Relaxed point defects in KSbS2 (C2/c)

Each is one defect in a periodic cell, named by the atoms that it adds and removes. Nearby atoms may have rearranged, and its site needn't be the most stable one. Unless it was free, the lattice is the bulk crystal's, which may come from another functional.

One S vacancy (K12S23Sb12, charge +2), loosely relaxed in r2SCAN:
47
Lattice="3.6085 9.2035 -5.8854 -3.6085 9.2035 5.8854 9.6846 -4.6018 5.7835" pbc="T T T"
S 5.207 8.624 -4.256
S 2.872 5.263 -1.638
K 0.979 7.909 -1.472
Sb 5.294 8.405 -1.526
S 7.889 5.26 -1.334
S 3.41 9.952 -1.321
S 9.898 3.93 1.219
S 5.372 8.493 1.24
S 1.063 13.167 1.204
Sb 3.514 0.93 1.433
K 7.99 1.3 1.387
Sb 8.009 5.472 1.37
K 12.329 5.984 1.381
K -0.849 10.418 1.439
K 7.747 10.495 1.427
Sb -0.804 14.709 1.433
S 6.101 3.92 1.544
K 3.582 5.914 1.48
S 10.287 8.628 1.504
Sb 3.473 10.004 1.478
K 3.555 15.225 1.457
S 1.61 8.43 1.648
S 6.096 13.208 1.623
S -0.911 5.361 4.023
Sb 10.65 -0.814 4.112
Sb 6.254 3.632 4.13
S 8.088 5.232 4.132
S 3.593 0.721 4.186
S 3.628 9.803 4.201
K 6.131 -1.276 4.287
K 6.114 7.783 4.316
Sb 10.53 8.365 4.302
K 1.785 12.436 4.33
Sb 1.692 8.328 4.413
Sb 6.199 12.961 4.403
K 1.699 3.295 4.521
S 8.786 0.708 4.6
S 4.343 5.081 4.581
K -2.744 7.972 4.566
S -0.175 9.899 4.563
S 8.62 9.88 4.56
S 1.799 8.61 7.145
S 6.478 3.501 7.187
Sb 8.144 1.305 7.26
Sb 4.561 5.206 7.32
S 6.969 8.498 7.493
S 4.463 5.311 10.057

One S vacancy (K12S23Sb12, charge +1, atomic moments summing to 0.4 μB), relaxed in r2SCAN:
47
Lattice="3.6085 9.2035 -5.8854 -3.6085 9.2035 5.8854 9.6846 -4.6018 5.7835" pbc="T T T"
S 5.219 8.544 -4.287
S 2.761 5.28 -1.61
Sb 5.303 8.39 -1.526
Sb 0.947 12.916 -1.403
S 7.869 5.254 -1.342
S 3.417 9.934 -1.347
S 9.862 3.902 1.218
S 5.428 8.585 1.227
K 12.357 5.869 1.332
S 1.001 13.115 1.329
Sb 3.521 0.855 1.405
K 7.918 1.339 1.39
Sb 7.969 5.446 1.392
K 3.606 5.974 1.424
K -0.873 10.441 1.448
K 7.969 10.544 1.396
Sb -0.842 14.681 1.437
Sb -0.841 5.36 1.493
Sb 3.497 10.063 1.462
K 3.524 15.142 1.484
S 6.056 3.943 1.589
S 1.643 8.478 1.619
S 10.516 8.533 1.586
S 6.051 13.151 1.602
Sb 10.532 -0.792 4.103
S 3.611 0.686 4.162
S 8.042 5.288 4.158
S 3.618 9.847 4.181
K 6.124 -1.311 4.349
K 10.585 3.337 4.31
Sb 6.151 3.758 4.348
S -0.812 5.27 4.276
K 6.134 7.86 4.292
Sb 6.177 12.956 4.339
Sb 1.723 8.31 4.381
K 1.724 12.464 4.414
S 8.669 0.729 4.531
K 1.732 3.272 4.492
S 4.227 5.272 4.513
S -0.17 9.845 4.547
S 8.694 9.839 4.562
S 6.227 3.954 7.087
S 1.806 8.532 7.129
Sb 4.329 5.48 7.262
S 6.897 8.503 7.472
S 4.446 5.309 10.029
K 6.975 3.293 10.152

One Sb vacancy (K12S24Sb11, charge -3), loosely relaxed in r2SCAN:
47
Lattice="3.6085 9.2035 -5.8854 -3.6085 9.2035 5.8854 9.6846 -4.6018 5.7835" pbc="T T T"
S 5.258 8.62 -4.311
S 2.799 5.328 -1.626
Sb 5.392 8.465 -1.608
S 7.873 5.452 -1.457
Sb 0.981 3.687 -1.367
S 3.425 9.902 -1.4
S 1.739 3.168 1.133
S 9.81 4.019 1.244
S 5.385 8.521 1.248
K 3.52 15.104 1.248
Sb 3.387 1.155 1.3
K 12.367 6.088 1.368
Sb 3.467 10.03 1.374
K 8.034 10.527 1.406
S 1.02 13.165 1.416
Sb 8.073 5.713 1.538
K 3.429 5.902 1.46
S 1.595 8.556 1.509
K -0.877 10.579 1.463
Sb -0.877 14.651 1.477
K 7.993 1.269 1.566
S 6.128 13.142 1.566
S 5.919 3.764 1.668
S 9.705 7.787 1.711
S -0.951 5.173 3.902
Sb 6.085 3.739 4.123
S 8.037 5.309 4.123
S 3.597 0.851 4.239
Sb 10.504 8.31 4.168
S 3.64 9.95 4.227
K 10.541 3.244 4.314
K 6.176 7.965 4.293
K 6.195 -1.187 4.357
K 1.623 3.387 4.359
K -2.651 7.865 4.384
K 1.76 12.599 4.448
Sb 6.088 13.079 4.361
S 4.259 5.322 4.528
S 8.699 9.956 4.478
S -0.147 9.935 4.593
Sb 1.816 8.379 4.662
S 8.823 0.551 4.772
S 1.981 8.359 7.097
S 6.316 3.95 7.192
Sb 4.451 5.452 7.332
S 6.911 8.553 7.322
S 4.445 5.315 10.102

One interstitial S atom (K12S25Sb12, charge -2), relaxed in r2SCAN:
49
Lattice="3.6085 9.2035 -5.8854 -3.6085 9.2035 5.8854 9.6846 -4.6018 5.7835" pbc="T T T"
S 5.107 8.538 -4.299
S 2.846 5.345 -1.614
Sb 5.262 8.399 -1.549
Sb 1.003 13.035 -1.517
Sb 1.003 3.751 -1.384
S 7.976 5.391 -1.427
K 0.924 7.93 -1.442
S 3.365 9.93 -1.33
S 1.021 3.807 1.221
Sb 3.062 1.223 1.347
S 9.838 3.939 1.253
S 5.317 8.472 1.289
S 1.107 13.152 1.27
S 5.124 -0.054 1.361
K 8.021 1.308 1.386
S 6.09 3.963 1.443
Sb 7.948 5.484 1.393
K 12.294 5.919 1.374
K 7.937 10.358 1.376
K 3.8 15.282 1.381
K 3.487 5.856 1.54
S 10.555 8.568 1.513
Sb 3.399 9.993 1.475
Sb -0.797 14.683 1.459
S 6.131 13.012 1.595
S 1.552 8.459 1.679
K 6.268 -1.264 4.091
S 8.076 5.292 4.128
S 3.503 0.738 4.2
S -0.771 5.41 4.239
S 3.537 10.018 4.228
Sb 6.487 3.431 4.346
K 1.8 12.657 4.321
Sb 6.228 13.006 4.336
K 1.645 3.294 4.427
S 8.757 0.717 4.483
K 5.94 7.812 4.482
S 8.734 9.895 4.482
S 4.441 4.793 4.552
S -0.327 10.178 4.613
Sb 1.665 8.557 4.793
S 6.911 3.121 6.822
S 3.646 7.343 6.828
Sb 8.775 0.978 7.115
Sb 4.563 5.172 7.127
K 8.764 5.889 7.22
S 7.008 8.592 7.399
K 6.99 3.34 10.109
S 4.496 5.311 10.095

One interstitial S atom (K12S25Sb12, charge -1, atomic moments summing to 0.7 μB), loosely relaxed in r2SCAN:
49
Lattice="3.6085 9.2035 -5.8854 -3.6085 9.2035 5.8854 9.6846 -4.6018 5.7835" pbc="T T T"
S 5.136 8.542 -4.313
S 2.872 5.356 -1.62
Sb 0.985 3.806 -1.468
Sb 5.269 8.389 -1.548
Sb 0.966 13.007 -1.493
S 7.964 5.358 -1.398
K 0.937 7.925 -1.444
S 3.369 9.914 -1.345
S 9.893 3.957 1.22
S 0.988 3.958 1.265
K 12.351 5.957 1.307
S 5.338 8.471 1.258
S 1.145 13.182 1.262
Sb 3.141 1.172 1.361
K 8.06 1.312 1.378
Sb 7.984 5.484 1.398
K 7.916 10.332 1.384
K -0.873 10.535 1.432
K 3.789 15.291 1.384
S 6.129 3.935 1.506
K 3.522 5.876 1.528
S 10.527 8.561 1.516
Sb 3.435 10.007 1.461
Sb -0.751 14.72 1.483
S 6.007 12.918 1.58
S 1.569 8.48 1.699
K 6.273 -1.279 4.117
S 8.078 5.275 4.136
S 3.521 0.732 4.161
S -0.775 5.362 4.204
S 3.579 10.002 4.205
Sb 6.393 3.508 4.321
K 1.797 12.621 4.343
K 1.631 3.265 4.38
K -2.659 7.896 4.37
Sb 6.171 12.934 4.353
S 8.755 0.738 4.478
S 4.368 4.87 4.54
K 5.962 7.802 4.505
S 8.715 9.882 4.511
S -0.288 10.128 4.576
Sb 1.665 8.557 4.673
S 6.585 3.477 6.944
S 3.762 7.321 6.971
Sb 8.778 0.933 7.199
Sb 4.428 5.058 7.16
S 1.585 9.097 7.203
S 7.043 8.621 7.446
S 4.493 5.186 9.957

One interstitial K atom (K13S24Sb12, charge +1), loosely relaxed in r2SCAN:
49
Lattice="3.6085 9.2035 -5.8854 -3.6085 9.2035 5.8854 9.6846 -4.6018 5.7835" pbc="T T T"
K 2.799 10.466 -4.418
S 5.257 8.447 -4.262
S 2.835 5.364 -1.681
Sb 0.999 3.772 -1.484
Sb 5.298 8.265 -1.531
K 0.901 7.86 -1.426
S 3.437 9.854 -1.352
Sb 1.031 12.922 -1.426
S 7.959 5.186 -1.32
S 1.076 3.873 1.215
S 5.386 8.521 1.195
S 9.911 3.934 1.284
Sb 3.558 10.126 1.335
K 8.078 10.316 1.325
S 1.065 13.158 1.297
Sb -0.854 5.381 1.445
Sb 8.03 5.492 1.379
Sb -0.789 14.748 1.425
K 3.677 15.063 1.424
Sb 3.471 0.868 1.538
K 3.484 5.959 1.49
K 7.899 1.566 1.594
S 6.068 4.058 1.571
S 10.595 8.407 1.566
S 1.596 8.657 1.591
S 6.083 12.76 1.715
K 6.602 7.911 3.939
S 3.609 9.996 4.136
S 3.618 0.559 4.203
S -0.656 5.198 4.209
S 8.12 5.224 4.167
Sb 1.617 8.538 4.212
Sb 6.197 3.719 4.274
K 6.226 -1.427 4.353
K 1.824 3.216 4.373
K -2.49 7.816 4.409
K 1.717 12.588 4.392
S 8.708 0.603 4.497
S 8.87 9.929 4.47
Sb 6.126 12.711 4.514
S 4.323 5.215 4.55
S -0.22 10.062 4.565
K 4.364 7.81 6.112
S 6.375 3.63 7.109
K 8.714 5.992 7.244
S 1.774 8.617 7.191
S 6.948 8.686 7.36
Sb 4.427 4.983 7.573
S 4.502 4.935 10.155

One interstitial Sb atom (K12S24Sb13, charge +3), relaxed in r2SCAN:
49
Lattice="3.6085 9.2035 -5.8854 -3.6085 9.2035 5.8854 9.6846 -4.6018 5.7835" pbc="T T T"
S 5.285 8.61 -4.315
K 2.715 10.542 -4.329
S 2.659 5.215 -1.778
Sb 5.403 8.349 -1.636
K 0.925 7.859 -1.469
Sb 0.942 12.973 -1.434
Sb 0.81 3.756 -1.274
S 7.855 5.178 -1.281
S 3.516 9.974 -1.324
S 5.466 8.503 1.091
Sb 3.67 10.098 1.191
S 1.008 3.922 1.269
S 9.827 3.961 1.295
K 3.474 5.985 1.258
K 8.059 10.443 1.287
S 0.863 13.236 1.286
Sb 3.648 0.83 1.432
Sb 7.929 5.511 1.371
Sb -0.932 5.474 1.536
S 1.665 8.659 1.529
K 3.5 15.016 1.489
S 5.968 4.095 1.624
S 10.53 8.504 1.618
S 6.031 12.869 1.739
K 7.797 1.612 1.763
K 6.687 7.95 3.831
Sb 1.558 8.307 4.021
S 3.667 0.685 4.125
S 8.112 5.211 4.201
S -0.711 5.198 4.276
K 1.917 3.421 4.37
Sb 6.057 4 4.38
K -2.524 7.886 4.414
S 3.702 9.579 4.399
S 8.825 10.047 4.424
K 1.676 12.522 4.36
S 8.015 14.195 4.376
K 6.147 -1.414 4.484
S 4.287 5.818 4.485
S -0.117 9.944 4.507
S 8.595 0.691 4.626
Sb 6.024 12.715 4.596
Sb 4.232 7.775 6.192
S 6.289 3.835 7.141
S 6.604 8.56 7.094
Sb 8.631 10.106 7.064
K 8.683 6.033 7.266
S 1.843 8.311 7.29
Sb 4.337 5.099 7.79

One interstitial Sb atom (K12S24Sb13, charge +2, atomic moments summing to 0.5 μB), loosely relaxed in r2SCAN:
49
Lattice="3.6085 9.2035 -5.8854 -3.6085 9.2035 5.8854 9.6846 -4.6018 5.7835" pbc="T T T"
S 5.226 8.61 -4.261
K 2.717 10.574 -4.33
S 2.816 5.287 -1.694
Sb 5.365 8.358 -1.558
K 0.925 7.854 -1.481
Sb 0.979 13.027 -1.435
S 7.881 5.214 -1.294
S 3.452 9.932 -1.269
S 1.037 3.893 1.203
S 5.416 8.49 1.187
S 9.86 3.993 1.287
K 3.49 5.942 1.332
Sb 3.561 10.036 1.295
S 1.025 13.168 1.288
Sb -0.863 5.435 1.435
Sb 7.944 5.523 1.389
K 8.038 10.398 1.366
Sb 3.492 0.948 1.481
Sb -0.833 14.749 1.458
K 3.552 15.072 1.458
K 7.927 1.477 1.551
S 6.05 4.011 1.602
S 10.549 8.518 1.567
S 1.566 8.581 1.559
S 6.023 12.839 1.732
K 6.602 8.005 4.048
Sb 1.398 8.368 4.126
S 3.615 0.712 4.197
S -0.699 5.282 4.228
S 8.124 5.254 4.187
Sb 10.588 -0.811 4.271
Sb 6.16 3.878 4.325
S 3.575 9.578 4.305
K 6.155 -1.337 4.418
K 1.804 3.369 4.36
S 4.271 5.56 4.42
K -2.559 7.9 4.429
K 1.745 12.497 4.353
S 8.662 0.684 4.507
S 8.836 10.041 4.486
S -0.252 10.079 4.563
Sb 6.051 12.76 4.588
Sb 3.917 7.521 6
S 6.295 3.81 7.121
S 1.722 8.495 7.239
K 8.703 6.048 7.25
S 6.893 8.702 7.319
Sb 4.33 5.065 7.726
S 4.411 5.057 10.206

S in place of one K atom (K11S25Sb12, charge +1), loosely relaxed in r2SCAN:
48
Lattice="3.6085 9.2035 -5.8854 -3.6085 9.2035 5.8854 9.6846 -4.6018 5.7835" pbc="T T T"
S 5.284 8.504 -4.205
S 2.796 5.209 -1.669
K 0.94 7.932 -1.492
Sb 5.463 8.245 -1.546
S 7.898 5.394 -1.388
S 3.525 9.702 -1.272
Sb 0.916 12.995 -1.193
S 10.168 4.712 1.132
S 0.981 3.874 1.246
K 7.988 1.257 1.343
S 5.508 8.379 1.307
Sb 3.556 0.828 1.448
Sb 7.778 5.662 1.43
K 3.529 5.861 1.4
Sb 3.62 9.942 1.376
K 7.932 10.459 1.433
S 0.992 13.211 1.363
K 3.582 15.16 1.368
S 6.189 3.872 1.511
S 10.46 8.09 1.539
K -0.862 10.481 1.49
S 1.661 8.489 1.616
S 6.108 13.141 1.565
S 11.16 6.196 2.139
S 8.026 5.317 4.089
Sb 6.224 13.155 4.128
K 6.205 -1.266 4.245
S 3.686 0.654 4.228
S -0.826 5.278 4.174
S 3.657 9.857 4.196
Sb 10.568 -0.923 4.286
K 1.647 3.141 4.276
Sb 6.192 3.679 4.308
S 4.229 5.103 4.421
K 6.101 7.854 4.395
Sb 1.768 8.339 4.373
K 1.795 12.448 4.37
S 8.736 0.691 4.462
K -2.748 7.976 4.512
S 8.691 9.892 4.544
S -0.145 9.861 4.582
S 6.279 3.883 7.025
S 1.868 8.524 7.126
Sb 8.754 0.657 7.203
Sb 4.434 5.479 7.16
Sb 8.72 10.104 7.344
S 6.894 8.502 7.435
S 4.523 5.444 9.83

S in place of one K atom (K11S25Sb12, charge -1), relaxed in r2SCAN:
48
Lattice="3.6085 9.2035 -5.8854 -3.6085 9.2035 5.8854 9.6846 -4.6018 5.7835" pbc="T T T"
S 5.25 8.315 -4.09
S 2.811 5.338 -1.742
S 7.79 5.211 -1.405
Sb 5.367 8.308 -1.415
S 3.481 9.844 -1.201
S 9.841 3.867 1.12
S 1.044 4.161 1.187
S 0.974 13.052 1.242
K 7.883 1.272 1.421
Sb 7.953 5.379 1.36
K 3.664 6.002 1.36
S 5.473 8.574 1.391
Sb 3.47 9.981 1.425
K 7.954 10.532 1.416
K 3.518 15.01 1.397
Sb 3.369 0.814 1.5
S 0.649 2.194 1.499
S 10.517 8.572 1.495
K -0.913 10.434 1.502
S 5.997 13.063 1.515
S 6.035 3.875 1.555
S 1.603 8.432 1.593
S 8.022 5.237 4.139
Sb 10.543 -0.739 4.23
K 10.659 3.396 4.156
S -0.883 5.343 4.175
Sb 10.597 8.316 4.188
S 3.634 0.645 4.268
K 1.669 3.251 4.305
Sb 6.097 3.735 4.341
S 3.557 9.801 4.305
Sb 6.075 12.881 4.314
K 6.152 -1.372 4.38
K 6.108 7.835 4.395
S 8.654 9.783 4.44
K 1.661 12.395 4.351
S 8.646 0.811 4.464
S 4.203 5.238 4.471
Sb 1.684 8.289 4.561
S -0.264 9.798 4.635
S 6.194 3.938 7.119
Sb 8.63 1.022 7.218
S 1.754 8.43 7.182
Sb 8.817 10.028 7.182
Sb 4.257 5.417 7.334
S 6.879 8.536 7.426
S 4.331 5.236 9.988
K 6.802 3.352 10.416

S in place of one K atom (K11S25Sb12, charge -3), relaxed in r2SCAN:
48
Lattice="3.6085 9.2035 -5.8854 -3.6085 9.2035 5.8854 9.6846 -4.6018 5.7835" pbc="T T T"
S 5.499 8.375 -4.28
S 2.773 5.278 -1.598
Sb 5.848 7.944 -1.483
S 3.819 9.278 -1.511
Sb 0.883 3.796 -1.406
S 7.871 5.352 -1.446
S 1.716 11.103 -0.901
Sb 3.674 9.868 0.922
S 9.838 3.862 1.051
Sb 7.911 5.424 1.155
S 5.666 8.207 1.155
S 0.819 13.681 1.232
K 7.96 1.271 1.333
S 0.905 3.985 1.27
K -0.683 10.583 1.276
K 3.689 15.046 1.294
S 6.054 3.851 1.412
K 3.528 5.796 1.377
K 7.994 10.456 1.419
S 6.027 12.91 1.376
Sb 3.72 0.719 1.476
S 1.789 8.416 1.516
S 10.48 8.515 1.505
K 10.628 3.434 4.136
S 7.972 5.246 4.074
S 3.746 9.987 4.109
S 3.855 0.598 4.188
K 1.374 3.055 4.217
Sb 6.105 3.73 4.245
S -0.874 5.45 4.174
Sb 1.937 8.409 4.247
K 1.757 12.547 4.18
K 6.179 7.906 4.327
K 6.363 -1.377 4.364
S 8.709 0.785 4.407
S 4.177 5.21 4.382
Sb 10.422 8.624 4.438
Sb 6.173 12.755 4.355
K -2.697 8.106 4.484
S -0.002 9.888 4.47
S 8.074 10.649 4.679
S 6.232 3.906 7
S 1.999 8.39 7.107
Sb 8.666 0.889 7.233
Sb 4.229 5.317 7.225
Sb 8.411 10.362 7.192
S 6.861 8.482 7.406
S 4.371 5.173 9.877

S in place of one K atom (K11S25Sb12, charge -2, atomic moments summing to 0.7 μB), loosely relaxed in r2SCAN:
48
Lattice="3.6085 9.2035 -5.8854 -3.6085 9.2035 5.8854 9.6846 -4.6018 5.7835" pbc="T T T"
S 5.474 8.371 -4.275
S 2.746 5.309 -1.647
Sb 5.834 7.937 -1.554
S 7.885 5.252 -1.482
S 3.8 9.242 -1.475
Sb 0.877 3.81 -1.423
S 1.885 11.312 -0.528
Sb 3.711 9.756 0.996
S 9.842 3.944 1.073
S 5.693 8.154 1.133
S 0.907 3.951 1.246
Sb 7.888 5.444 1.172
S 0.739 13.735 1.184
K 7.941 1.294 1.325
K 3.532 5.747 1.349
K -0.72 10.592 1.313
K 3.678 15.016 1.274
Sb 3.7 0.722 1.445
S 6.06 3.852 1.407
K 8.013 10.441 1.373
S 1.78 8.348 1.537
S 10.505 8.493 1.537
S 6.062 12.913 1.452
S 7.99 5.285 4.037
S -0.868 5.537 4.148
S 3.724 9.957 4.089
K 1.712 12.527 4.136
S 3.815 0.595 4.177
K 1.39 3.051 4.238
K 10.617 3.442 4.166
Sb 6.134 3.736 4.251
K 6.139 7.876 4.321
Sb 1.902 8.39 4.262
K 6.328 -1.38 4.367
S 8.683 0.777 4.399
S 4.172 5.159 4.386
Sb 10.484 8.704 4.426
Sb 6.209 12.81 4.355
K -2.703 8.138 4.476
S -0.034 9.874 4.473
S 8.175 10.519 4.592
S 6.268 3.913 7.004
S 1.981 8.403 7.116
Sb 8.326 10.385 7.145
Sb 8.689 0.876 7.178
Sb 4.269 5.324 7.221
S 6.813 8.492 7.372
S 4.398 5.216 9.89

S in place of one Sb atom (K12S25Sb11, charge +1), loosely relaxed in r2SCAN:
48
Lattice="3.6085 9.2035 -5.8854 -3.6085 9.2035 5.8854 9.6846 -4.6018 5.7835" pbc="T T T"
K 2.71 10.355 -4.413
S 5.248 8.473 -4.27
S 2.817 5.283 -1.678
Sb 5.336 8.35 -1.48
K 0.887 7.915 -1.422
Sb 0.862 12.946 -1.406
S 7.877 5.283 -1.347
S 3.434 9.881 -1.309
S 9.846 3.886 1.231
S 1.011 13.184 1.22
S 5.452 8.55 1.255
Sb 3.487 0.853 1.429
K 7.901 1.367 1.439
S 0.797 3.92 1.388
Sb 7.984 5.464 1.403
K 7.988 10.55 1.373
K 3.589 15.155 1.424
S -0.913 5.039 1.49
K 3.508 5.966 1.452
S 10.68 8.508 1.457
Sb 3.556 10.083 1.452
K -0.902 10.514 1.469
S 6.048 3.999 1.587
S 1.642 8.578 1.638
S 6.056 13.131 1.597
S -0.859 5.247 4.003
Sb 10.601 -0.847 4.244
S 3.623 0.669 4.182
S 8.045 5.306 4.162
S 3.646 9.913 4.199
K 6.155 -1.327 4.272
Sb 6.143 3.782 4.348
K 6.116 7.882 4.343
Sb 6.165 12.956 4.344
K 1.724 3.258 4.443
Sb 1.74 8.392 4.362
K 1.754 12.497 4.392
S 4.223 5.286 4.532
S 8.657 9.882 4.509
S -0.171 9.907 4.559
S 8.724 0.661 4.706
S 6.246 3.965 7.081
S 1.813 8.588 7.126
Sb 4.332 5.468 7.277
Sb 8.772 10.117 7.255
S 6.862 8.573 7.498
S 4.453 5.286 10.04
K 6.986 3.312 10.151

K in place of one S atom (K13S23Sb12, charge +1), relaxed in r2SCAN:
48
Lattice="3.6085 9.2035 -5.8854 -3.6085 9.2035 5.8854 9.6846 -4.6018 5.7835" pbc="T T T"
S 5.219 8.602 -4.333
Sb 5.386 8.622 -1.608
Sb 0.936 12.929 -1.468
S 7.763 5.205 -1.35
S 3.346 9.937 -1.411
S 2.532 5.053 -1.169
K 4.201 6.415 1.112
Sb 3.64 0.709 1.162
S 9.798 3.911 1.237
S 5.585 9.042 1.177
K 7.952 1.254 1.318
K 12.274 5.876 1.329
Sb 7.873 5.375 1.416
K 8.158 10.676 1.401
S 0.938 13.035 1.356
S 1.766 8.406 1.539
Sb 3.457 10.18 1.45
K 3.373 15.092 1.486
S 5.97 3.816 1.566
S 10.405 8.445 1.577
S 6.039 13.217 1.709
K 2.523 3.831 1.871
S 3.61 0.988 4.011
S 7.968 5.247 4.121
S 3.602 9.861 4.113
Sb 1.809 8.182 4.213
K 10.572 3.233 4.263
S -0.778 5.189 4.271
K 6.163 7.905 4.329
Sb 6.101 12.96 4.338
K 5.917 -1.303 4.385
Sb 6.012 3.796 4.368
S 4.093 5.329 4.389
S -0.139 9.655 4.416
K 1.604 12.423 4.371
S 8.37 0.851 4.467
Sb 10.163 -0.796 4.552
S 8.687 9.907 4.584
K 1.547 3.212 4.915
Sb 8.747 0.703 7.028
S 6.181 4.106 7.07
S 1.85 8.345 7.068
K 8.822 5.818 7.175
Sb 8.67 9.868 7.202
Sb 4.283 5.592 7.372
S 6.824 8.333 7.488
S 4.38 5.349 10.039
K 6.978 3.229 10.095

K in place of one S atom (K13S23Sb12, charge +3), loosely relaxed in r2SCAN:
48
Lattice="3.6085 9.2035 -5.8854 -3.6085 9.2035 5.8854 9.6846 -4.6018 5.7835" pbc="T T T"
S 5.406 8.819 -4.191
S 2.544 5.121 -1.535
K 0.917 7.917 -1.459
Sb 5.334 8.399 -1.506
Sb 0.897 13.031 -1.457
S 7.871 5.212 -1.332
S 3.45 9.939 -1.349
K 2.146 2.851 0.645
K 7.838 1.343 1.229
S 5.432 8.626 1.212
S 9.779 3.878 1.257
S 0.959 13.182 1.257
Sb 7.94 5.476 1.362
Sb 3.513 10.108 1.447
S 5.975 3.972 1.545
K 12.158 5.843 1.486
K 3.636 6.144 1.494
K -0.906 10.513 1.501
K 7.878 10.516 1.504
K 3.471 15.127 1.48
S 1.616 8.553 1.588
S 10.41 8.642 1.553
Sb 4.067 0.599 1.714
S 6.12 13.163 1.687
Sb 10.128 -0.652 3.852
Sb 6.191 3.665 4.126
S 8.029 5.248 4.121
S -0.867 5.425 4.098
S 3.662 9.831 4.115
S 3.719 0.645 4.318
S 8.418 0.972 4.349
K 6.14 7.819 4.252
Sb 1.731 8.331 4.256
K 1.775 12.47 4.259
K 6.167 -1.406 4.428
Sb 6.179 12.903 4.457
K -2.661 8.006 4.648
S -0.07 9.899 4.646
S 8.654 9.947 4.571
K 1.683 3.297 4.668
S 4.295 5.145 4.654
S 6.651 3.443 7.227
S 2.081 8.11 7.179
Sb 8.792 10.131 7.168
Sb 8.219 1.359 7.288
S 6.806 8.614 7.291
Sb 4.565 5.143 7.374
S 4.465 5.23 10.139

K in place of one S atom (K13S23Sb12, charge +2, atomic moments summing to 0.5 μB), loosely relaxed in r2SCAN:
48
Lattice="3.6085 9.2035 -5.8854 -3.6085 9.2035 5.8854 9.6846 -4.6018 5.7835" pbc="T T T"
S 5.184 8.583 -4.341
Sb 5.354 8.665 -1.614
S 2.648 5.019 -1.36
S 3.306 9.974 -1.39
Sb 0.892 12.913 -1.386
S 7.773 5.22 -1.312
K 4.233 6.449 0.969
Sb 3.597 0.685 1.106
S 9.776 3.872 1.249
S 5.562 9.078 1.172
K 12.224 5.841 1.336
K 7.862 1.264 1.404
Sb 7.886 5.388 1.432
K -0.822 10.37 1.37
K 8.092 10.749 1.367
S 0.96 13.05 1.369
Sb -0.897 5.249 1.477
Sb 3.413 10.152 1.485
Sb -0.897 14.587 1.486
K 3.392 15.125 1.542
S 5.96 3.858 1.589
S 1.767 8.333 1.551
S 10.396 8.529 1.632
S 6.009 13.237 1.703
K 2.697 3.816 1.851
S 3.545 1.059 3.968
Sb 10.379 -0.956 4.117
S 7.966 5.237 4.143
S 3.609 9.794 4.136
Sb 1.814 8.126 4.235
K 10.539 3.195 4.286
S -0.892 5.284 4.276
K 6.143 7.875 4.251
K 5.902 -1.247 4.379
Sb 6.012 3.791 4.392
S 4.092 5.336 4.421
S -0.15 9.592 4.381
K 1.698 12.339 4.385
Sb 6.116 12.984 4.351
S 8.558 0.621 4.552
S 8.647 9.868 4.672
K 1.478 3.283 4.903
S 6.166 4.147 7.078
S 1.823 8.335 7.06
Sb 4.237 5.612 7.334
S 6.856 8.401 7.496
S 4.35 5.417 10.034
K 6.864 3.313 10.121

K in place of one Sb atom (K13S24Sb11, charge -2), relaxed in r2SCAN:
48
Lattice="3.6085 9.2035 -5.8854 -3.6085 9.2035 5.8854 9.6846 -4.6018 5.7835" pbc="T T T"
S 5.231 8.61 -4.237
S 2.801 5.323 -1.615
Sb 5.333 8.405 -1.516
S 7.893 5.371 -1.363
Sb 0.957 3.73 -1.297
S 3.411 9.902 -1.331
S 1.371 3.524 1.168
S 9.872 3.994 1.185
K 8.074 1.257 1.344
S 5.34 8.53 1.252
Sb 3.467 0.992 1.419
Sb 8.02 5.563 1.439
K 3.511 5.841 1.434
K 12.379 5.998 1.369
Sb 3.374 9.985 1.43
K 7.938 10.476 1.432
K -0.9 10.553 1.477
S 0.988 13.045 1.471
Sb -0.891 14.552 1.473
K 3.428 15.089 1.476
S 6.11 3.893 1.604
S 1.529 8.409 1.602
S 6.107 13.18 1.57
S 10.105 8.159 1.662
S 8.101 5.278 4.14
Sb 10.547 8.349 4.119
S 3.588 0.77 4.225
K 10.63 3.263 4.205
Sb 6.206 3.719 4.214
S 3.55 9.848 4.192
S 8.771 0.686 4.331
K 1.635 3.384 4.348
K 6.216 7.926 4.265
Sb 6.154 13.018 4.332
K 6.223 -1.197 4.383
S -0.883 5.313 4.374
S 4.326 5.258 4.519
K -2.752 7.885 4.518
S 8.698 9.936 4.468
K 1.686 12.539 4.453
Sb 1.668 8.333 4.561
S -0.218 9.908 4.606
S 6.322 3.834 7.126
S 1.793 8.535 7.149
K 8.782 1.238 7.242
S 6.915 8.448 7.245
Sb 4.472 5.417 7.282
S 4.454 5.322 10.043

K in place of one Sb atom (K13S24Sb11, charge -1, atomic moments summing to 0.6 μB), loosely relaxed in r2SCAN:
48
Lattice="3.6085 9.2035 -5.8854 -3.6085 9.2035 5.8854 9.6846 -4.6018 5.7835" pbc="T T T"
S 5.231 8.593 -4.24
S 2.842 5.327 -1.646
Sb 5.332 8.405 -1.514
S 7.89 5.36 -1.351
Sb 0.954 3.81 -1.336
S 3.413 9.907 -1.325
S 1.319 3.535 1.096
S 9.872 3.969 1.188
S 5.349 8.518 1.25
K 8.054 1.264 1.324
Sb 3.474 0.965 1.419
Sb 8.006 5.52 1.446
K 3.525 5.837 1.434
K 12.378 5.961 1.37
Sb 3.388 9.969 1.428
K 7.916 10.472 1.43
S 0.97 13.05 1.394
K -0.899 10.507 1.471
Sb -0.886 14.593 1.48
K 3.46 15.114 1.5
S 6.103 3.882 1.601
S 1.539 8.393 1.6
S 6.102 13.182 1.572
S 10.152 8.169 1.741
S 3.596 0.756 4.218
K 10.638 3.286 4.208
Sb 6.198 3.701 4.226
S 8.093 5.26 4.15
Sb 10.542 8.448 4.163
S 3.56 9.816 4.188
S 8.76 0.715 4.322
K 1.646 3.367 4.343
K 6.187 7.881 4.284
Sb 6.159 13.019 4.328
K 6.21 -1.205 4.392
S -0.869 5.345 4.39
K 1.729 12.502 4.425
S 4.316 5.232 4.516
K -2.757 7.92 4.516
Sb 1.657 8.329 4.539
S 8.655 9.96 4.504
S -0.217 9.915 4.596
S 6.309 3.813 7.125
S 1.793 8.541 7.141
K 8.782 1.289 7.246
Sb 4.468 5.408 7.28
S 6.943 8.451 7.318
S 4.453 5.337 10.039
